Relaxed structures: YGaO3

In YGaO3, every O atom was replaced by S or Se. Each began in the structure of YGaO3, and the atoms and the lattice relaxed within its symmetry.

YGaO3 (Pnma), relaxed in PBEsol (VASP):
{"group": "Pnma", "cell": {"a": 5.542, "b": 7.536, "c": 5.24}, "sites": [["Ga", "4a", 0, 0, 0], ["O", "4c", 0.0372, 0.75, 0.1098], ["O", "8d", 0.1957, 0.5561, 0.6936], ["Y", "4c", 0.0694, 0.25, 0.4806]]}

YGaS3 (Pnma), unstable to distortion according to a learned potential, relaxed in PBEsol (VASP):
{"group": "Pnma", "cell": {"a": 6.899, "b": 8.962, "c": 6.228}, "sites": [["Ga", "4a", 0, 0, 0], ["S", "4c", 0.0321, 0.75, 0.1357], ["S", "8d", 0.1764, 0.5588, 0.6778], ["Y", "4c", 0.1109, 0.25, 0.4577]]}

YGaSe3 (Pnma), unstable to distortion according to a learned potential, relaxed in PBEsol (VASP):
{"group": "Pnma", "cell": {"a": 7.284, "b": 9.373, "c": 6.537}, "sites": [["Ga", "4a", 0, 0, 0], ["Se", "4c", 0.0329, 0.75, 0.1432], ["Se", "8d", 0.1725, 0.5597, 0.6735], ["Y", "4c", 0.118, 0.25, 0.4539]]}
